Relaxed structures from a DFT study of SiH3SiH2 adsorbed on Ru(0001) precovered with 2.5 acac per nm²

They can include metastable forms and reference structures, such as a clean host or a free molecule. Learned potentials proposed many of the starting structures, and made any amorphous part.

A slab (C20H33O8Ru100Si2), relaxed in rev-vdW-DF2 with the first 50 atoms held:
163
Lattice="13.5531 0 0 -6.7765 11.7373 0 0 0 25" pbc="T T F"
Ru 0 1.565 6
Ru 2.711 1.565 6
Ru 5.421 1.565 6
Ru 8.132 1.565 6
Ru 10.842 1.565 6
Ru -1.355 3.912 6
Ru 1.355 3.912 6
Ru 4.066 3.912 6
Ru 6.777 3.912 6
Ru 9.487 3.912 6
Ru -2.711 6.26 6
Ru 0 6.26 6
Ru 2.711 6.26 6
Ru 5.421 6.26 6
Ru 8.132 6.26 6
Ru -4.066 8.607 6
Ru -1.355 8.607 6
Ru 1.355 8.607 6
Ru 4.066 8.607 6
Ru 6.776 8.607 6
Ru -5.421 10.955 6
Ru -2.711 10.955 6
Ru 0 10.955 6
Ru 2.711 10.955 6
Ru 5.421 10.955 6
Ru 1.355 0.782 8.138
Ru 4.066 0.782 8.138
Ru 6.777 0.782 8.138
Ru 9.487 0.782 8.138
Ru 12.198 0.782 8.138
Ru 0 3.13 8.138
Ru 2.711 3.13 8.138
Ru 5.421 3.13 8.138
Ru 8.132 3.13 8.138
Ru 10.843 3.13 8.138
Ru -1.355 5.477 8.138
Ru 1.355 5.477 8.138
Ru 4.066 5.477 8.138
Ru 6.777 5.477 8.138
Ru 9.487 5.477 8.138
Ru -2.711 7.825 8.138
Ru 0 7.825 8.138
Ru 2.711 7.825 8.138
Ru 5.421 7.825 8.138
Ru 8.132 7.825 8.138
Ru -4.066 10.172 8.138
Ru -1.355 10.172 8.138
Ru 1.355 10.172 8.138
Ru 4.066 10.172 8.138
Ru 6.777 10.172 8.138
Ru -0.004 6.249 10.244
Ru 8.139 6.264 10.247
Ru -1.357 8.611 10.248
Ru 0.017 1.567 10.269
Ru 2.718 1.566 10.29
Ru 5.424 1.569 10.289
Ru 8.136 1.569 10.289
Ru 10.836 1.56 10.277
Ru -1.363 3.922 10.269
Ru 1.363 3.914 10.293
Ru 4.078 3.915 10.285
Ru 6.783 3.898 10.28
Ru 9.483 3.901 10.285
Ru -2.697 6.258 10.266
Ru 2.707 6.251 10.273
Ru 5.427 6.275 10.293
Ru -4.059 8.592 10.252
Ru 1.353 8.607 10.263
Ru 4.075 8.608 10.277
Ru 6.779 8.613 10.282
Ru -5.434 10.959 10.267
Ru -2.705 10.965 10.271
Ru 0.011 10.958 10.266
Ru 2.707 10.96 10.299
Ru 5.432 10.96 10.278
Ru 4.092 0.767 12.346
Ru 6.813 0.778 12.322
Ru 12.219 0.797 12.303
Ru -0.024 3.14 12.302
Ru 8.156 3.103 12.329
Ru 10.862 3.106 12.34
Ru 1.347 5.496 12.316
Ru 4.059 5.5 12.341
Ru -2.678 7.828 12.34
Ru 2.721 7.806 12.288
Ru -1.365 10.168 12.292
Ru 4.086 10.18 12.343
Ru 6.778 10.189 12.315
Ru 1.33 0.794 12.356
Ru 9.482 0.761 12.413
Ru 2.719 3.149 12.353
Ru 5.467 3.107 12.427
Ru 6.751 5.443 12.363
Ru 9.559 5.423 12.402
Ru -1.323 5.521 12.372
Ru 0.009 7.857 12.41
Ru 5.391 7.855 12.395
Ru 8.113 7.858 12.425
Ru -4.074 10.236 12.353
Ru 1.31 10.153 12.355
O -1.385 2.418 14.004
H 6.663 5.297 14.044
H -4.085 10.474 14.035
H 9.681 5.224 14.07
Si 8.138 6.248 14.115
Si -3.977 8.684 14.112
H 3.721 5.899 14.325
C 0.898 7.196 14.277
O 4.383 0.719 14.433
O 1.042 0.989 14.382
O 2.905 3.199 14.428
C 0.203 8.568 14.414
H 2.928 9.487 14.44
O 1.014 9.646 14.377
O 9.697 0.541 14.537
O -0.883 5.591 14.459
O 5.066 8.036 14.521
C 3.859 10.09 14.506
C 4.101 3.716 14.564
H 1.957 7.316 14.582
C 5.375 1.501 14.709
C 5.307 2.937 14.658
C 5.029 9.308 14.779
C 0.247 6.03 14.87
H 0.109 11.68 14.918
C 4.155 5.143 15.048
H 6.169 3.453 15.084
H 7.14 9.463 15.144
C 3.471 11.343 15.172
C -1.337 2.503 15.321
H 5.155 5.49 15.322
H -1.455 9.607 15.317
C 6.561 0.879 15.404
H 7.414 1.566 15.483
H -1.537 7.828 15.494
C -0.862 8.693 15.479
C 6.199 9.885 15.526
H 6.231 10.979 15.476
C 0.861 1.294 15.595
H 10.119 2.772 15.578
H 11.078 4.264 15.65
H 8.138 6.203 15.618
H -4.003 8.722 15.618
H 1.314 4.453 15.845
H 3.478 5.229 15.912
C 11.059 3.205 15.957
C -0.286 1.993 16.07
C 0.802 5.394 16.112
H 2.858 1.336 16.32
H 6.223 0.6 16.422
H -0.362 8.789 16.462
H -4.692 11.497 16.459
C 1.91 0.841 16.578
H 1.506 6.057 16.633
H 6.108 9.576 16.584
C 3.574 11.48 16.666
H -0.031 5.136 16.783
H 11.37 0.058 16.944
H 9.644 0.503 17.023
H -0.345 2.15 17.148
H 11.09 3.139 17.053
H 3.376 10.516 17.156
H 1.636 1.06 17.617

A slab (C20H33O8Ru100Si2), relaxed in rev-vdW-DF2 with the first 50 atoms held:
163
Lattice="13.5531 0 0 -6.7765 11.7373 0 0 0 25" pbc="T T F"
Ru 0 1.565 6
Ru 2.711 1.565 6
Ru 5.421 1.565 6
Ru 8.132 1.565 6
Ru 10.842 1.565 6
Ru -1.355 3.912 6
Ru 1.355 3.912 6
Ru 4.066 3.912 6
Ru 6.777 3.912 6
Ru 9.487 3.912 6
Ru -2.711 6.26 6
Ru 0 6.26 6
Ru 2.711 6.26 6
Ru 5.421 6.26 6
Ru 8.132 6.26 6
Ru -4.066 8.607 6
Ru -1.355 8.607 6
Ru 1.355 8.607 6
Ru 4.066 8.607 6
Ru 6.776 8.607 6
Ru -5.421 10.955 6
Ru -2.711 10.955 6
Ru 0 10.955 6
Ru 2.711 10.955 6
Ru 5.421 10.955 6
Ru 1.355 0.782 8.138
Ru 4.066 0.782 8.138
Ru 6.777 0.782 8.138
Ru 9.487 0.782 8.138
Ru 12.198 0.782 8.138
Ru 0 3.13 8.138
Ru 2.711 3.13 8.138
Ru 5.421 3.13 8.138
Ru 8.132 3.13 8.138
Ru 10.843 3.13 8.138
Ru -1.355 5.477 8.138
Ru 1.355 5.477 8.138
Ru 4.066 5.477 8.138
Ru 6.777 5.477 8.138
Ru 9.487 5.477 8.138
Ru -2.711 7.825 8.138
Ru 0 7.825 8.138
Ru 2.711 7.825 8.138
Ru 5.421 7.825 8.138
Ru 8.132 7.825 8.138
Ru -4.066 10.172 8.138
Ru -1.355 10.172 8.138
Ru 1.355 10.172 8.138
Ru 4.066 10.172 8.138
Ru 6.777 10.172 8.138
Ru 2.726 1.552 10.248
Ru 0.002 1.564 10.287
Ru 5.405 1.562 10.278
Ru 8.14 1.557 10.269
Ru 10.845 1.561 10.282
Ru -1.354 3.905 10.27
Ru 1.363 3.916 10.267
Ru 4.07 3.92 10.27
Ru 6.785 3.925 10.264
Ru 9.497 3.913 10.286
Ru -2.716 6.274 10.253
Ru 0.013 6.268 10.299
Ru 2.704 6.252 10.286
Ru 5.424 6.268 10.28
Ru 8.134 6.259 10.277
Ru -4.074 8.6 10.252
Ru -1.368 8.605 10.272
Ru 1.367 8.605 10.268
Ru 4.06 8.601 10.277
Ru 6.775 8.62 10.252
Ru -5.438 10.968 10.28
Ru -2.691 10.959 10.304
Ru 0.003 10.967 10.283
Ru 2.717 10.958 10.292
Ru 5.412 10.962 10.278
Ru 1.364 0.794 12.319
Ru 6.785 0.821 12.331
Ru -0.016 3.131 12.297
Ru 5.44 3.142 12.296
Ru 8.12 3.109 12.296
Ru 10.861 3.125 12.326
Ru 4.092 5.493 12.3
Ru 5.438 7.814 12.306
Ru 0 7.856 12.319
Ru 4.079 10.136 12.34
Ru -1.311 10.173 12.344
Ru 1.335 10.169 12.314
Ru 6.787 10.18 12.318
Ru 4.077 0.811 12.388
Ru 9.506 0.765 12.356
Ru 2.699 3.14 12.416
Ru -1.285 5.427 12.39
Ru 1.377 5.428 12.389
Ru 9.459 5.444 12.391
Ru 6.777 5.477 12.38
Ru 2.701 7.817 12.356
Ru 8.044 7.821 12.351
Ru -2.695 7.866 12.44
Ru -4.078 10.256 12.39
Ru 12.231 0.794 12.458
O 6.899 2.309 14.003
H -1.062 5.235 14.044
O 0.064 9.423 14.019
H 9.435 5.291 14.091
Si -2.609 6.271 14.124
Si -4.211 8.66 14.108
H -4.076 10.465 14.074
O 9.834 0.745 14.384
C 2.018 2.524 14.386
C 2.545 3.959 14.401
O 1.625 4.936 14.396
O 6.727 5.17 14.436
O 2.555 7.876 14.388
O 4.44 9.96 14.42
O 3.898 1.041 14.536
C 11.069 1.225 14.489
H 10.502 3.336 14.549
C 12.235 0.375 14.656
H 0.964 2.538 14.705
C 5.357 10.698 14.908
C 2.814 1.484 15.025
H 4.203 5.223 14.951
H -0.465 0.859 15.137
C 11.132 2.605 15.108
H -1.403 3.002 15.208
H 4.512 3.484 15.22
C 7.104 2.321 15.305
C 3.746 4.269 15.265
C 0.048 9.278 15.332
H 7.821 0.32 15.455
H -1.723 10.49 15.463
C 7.099 4.83 15.597
H -2.588 6.213 15.627
C 2.295 8.145 15.59
H -4.248 8.68 15.617
H 6.44 9.008 15.671
H 6.091 0.553 15.821
C 6.278 10.065 15.918
C 7.097 0.981 15.956
C 7.263 3.49 16.039
H -1.924 8.804 15.966
C -1.234 9.664 16.002
H 7.243 10.587 15.968
H 10.654 2.543 16.105
H 7.99 6.696 16.138
H 4.279 7.558 16.128
C 1.106 8.769 16.062
H 3.411 4.392 16.314
C 2.433 0.983 16.392
H -4.144 11.642 16.477
H 1.386 1.199 16.639
C 7.308 5.955 16.583
C 3.307 7.69 16.618
H 6.348 6.468 16.76
H 5.805 10.126 16.916
H 7.328 1.039 17.028
H 2.991 6.722 17.04
H 3.067 1.498 17.136
H 7.482 3.357 17.099
H 0.988 8.795 17.147
H -1.079 9.932 17.056
H 3.394 8.411 17.443
H 7.712 5.61 17.543

A slab (C20H33O8Ru100Si2), relaxed in rev-vdW-DF2 with the first 50 atoms held:
163
Lattice="13.5531 0 0 -6.7765 11.7373 0 0 0 25" pbc="T T F"
Ru 0 1.565 6
Ru 2.711 1.565 6
Ru 5.421 1.565 6
Ru 8.132 1.565 6
Ru 10.842 1.565 6
Ru -1.355 3.912 6
Ru 1.355 3.912 6
Ru 4.066 3.912 6
Ru 6.777 3.912 6
Ru 9.487 3.912 6
Ru -2.711 6.26 6
Ru 0 6.26 6
Ru 2.711 6.26 6
Ru 5.421 6.26 6
Ru 8.132 6.26 6
Ru -4.066 8.607 6
Ru -1.355 8.607 6
Ru 1.355 8.607 6
Ru 4.066 8.607 6
Ru 6.776 8.607 6
Ru -5.421 10.955 6
Ru -2.711 10.955 6
Ru 0 10.955 6
Ru 2.711 10.955 6
Ru 5.421 10.955 6
Ru 1.355 0.782 8.138
Ru 4.066 0.782 8.138
Ru 6.777 0.782 8.138
Ru 9.487 0.782 8.138
Ru 12.198 0.782 8.138
Ru 0 3.13 8.138
Ru 2.711 3.13 8.138
Ru 5.421 3.13 8.138
Ru 8.132 3.13 8.138
Ru 10.843 3.13 8.138
Ru -1.355 5.477 8.138
Ru 1.355 5.477 8.138
Ru 4.066 5.477 8.138
Ru 6.777 5.477 8.138
Ru 9.487 5.477 8.138
Ru -2.711 7.825 8.138
Ru 0 7.825 8.138
Ru 2.711 7.825 8.138
Ru 5.421 7.825 8.138
Ru 8.132 7.825 8.138
Ru -4.066 10.172 8.138
Ru -1.355 10.172 8.138
Ru 1.355 10.172 8.138
Ru 4.066 10.172 8.138
Ru 6.777 10.172 8.138
Ru 6.802 3.908 10.241
Ru 5.407 6.268 10.249
Ru 8.152 6.264 10.235
Ru 0 1.572 10.284
Ru 2.711 1.563 10.264
Ru 5.428 1.555 10.256
Ru 8.131 1.565 10.276
Ru 10.853 1.565 10.284
Ru -1.359 3.911 10.292
Ru 1.358 3.911 10.312
Ru 4.059 3.925 10.252
Ru 9.497 3.909 10.283
Ru -2.711 6.273 10.273
Ru 0.024 6.256 10.268
Ru 2.696 6.252 10.253
Ru -4.048 8.587 10.27
Ru -1.362 8.617 10.287
Ru 1.357 8.605 10.27
Ru 4.056 8.614 10.272
Ru 6.777 8.607 10.269
Ru -2.679 10.94 10.28
Ru -5.434 10.955 10.265
Ru 0.001 10.964 10.303
Ru 2.718 10.956 10.277
Ru 5.415 10.969 10.298
Ru 1.341 0.782 12.334
Ru 4.041 0.82 12.312
Ru 9.503 0.769 12.315
Ru 5.43 3.136 12.286
Ru 10.854 3.125 12.322
Ru -1.333 5.495 12.328
Ru 4.061 5.482 12.291
Ru 0.004 7.817 12.305
Ru 5.433 7.812 12.289
Ru 1.353 10.178 12.302
Ru -4.065 10.256 12.343
Ru 6.802 0.798 12.414
Ru 2.782 3.086 12.358
Ru 8.142 3.1 12.358
Ru -0.023 3.161 12.359
Ru 6.699 5.446 12.352
Ru 9.564 5.409 12.409
Ru 1.396 5.488 12.393
Ru 2.748 7.826 12.428
Ru 8.078 7.824 12.389
Ru 4.041 10.145 12.363
Ru -1.326 10.167 12.406
Ru 6.762 10.155 12.351
Ru 12.181 0.786 12.469
Ru -2.652 7.808 12.452
H 6.5 5.268 14.008
O -1.237 7.032 14.046
H -4.094 10.553 14.007
O 3.835 1.968 14.075
H 9.646 5.174 14.078
Si 8.078 6.195 14.091
Si -4.218 8.739 14.09
C 5.118 2.51 14.311
H 0.277 3.545 14.323
O 1.119 0.884 14.358
C -0.123 1.346 14.425
O 8.07 2.877 14.406
C 3.422 7.247 14.406
C 2.905 8.661 14.411
O 3.798 9.668 14.373
C 6.136 1.434 14.469
O 1.638 5.645 14.536
O -1.307 10.038 14.531
O 6.628 10.082 14.486
C 12.295 0.444 14.639
C 7.523 1.692 14.643
H 4.486 7.228 14.703
H 1.142 9.837 14.789
H 5.768 0.491 14.885
H 9.311 0.472 14.92
C -0.24 2.752 14.951
H -1.276 3.053 15.135
H 4.411 4.368 15.142
C 2.605 6.238 15.092
C 5.912 10.87 15.145
H 11.463 0.906 15.18
C 1.676 8.974 15.22
H 0.975 8.132 15.256
C 5.072 3.536 15.421
C -1.372 7.073 15.359
C 8.391 0.767 15.459
H 6.076 3.93 15.63
H -2.2 5.124 15.555
H 8.056 6.18 15.592
H -4.212 8.755 15.59
C -1.537 9.594 15.697
H -0.449 5.226 15.841
H 1.082 11.595 15.756
H 0.354 2.806 15.884
C -1.408 5.735 16.022
C -1.502 8.232 16.107
H 4.672 3.06 16.338
H 1.971 9.246 16.254
H -2.661 11.304 16.337
H 8.701 1.319 16.365
C 2.837 5.978 16.554
C 5.607 10.526 16.574
H 5.759 9.452 16.745
C -1.892 10.628 16.745
H 2.489 4.975 16.836
H 3.895 6.1 16.822
H 4.576 10.81 16.825
H -1.012 11.246 16.985
H -1.588 5.812 17.102
H 2.262 6.724 17.132
H -1.662 8.07 17.174
H 6.287 11.096 17.231
H -2.261 10.171 17.672
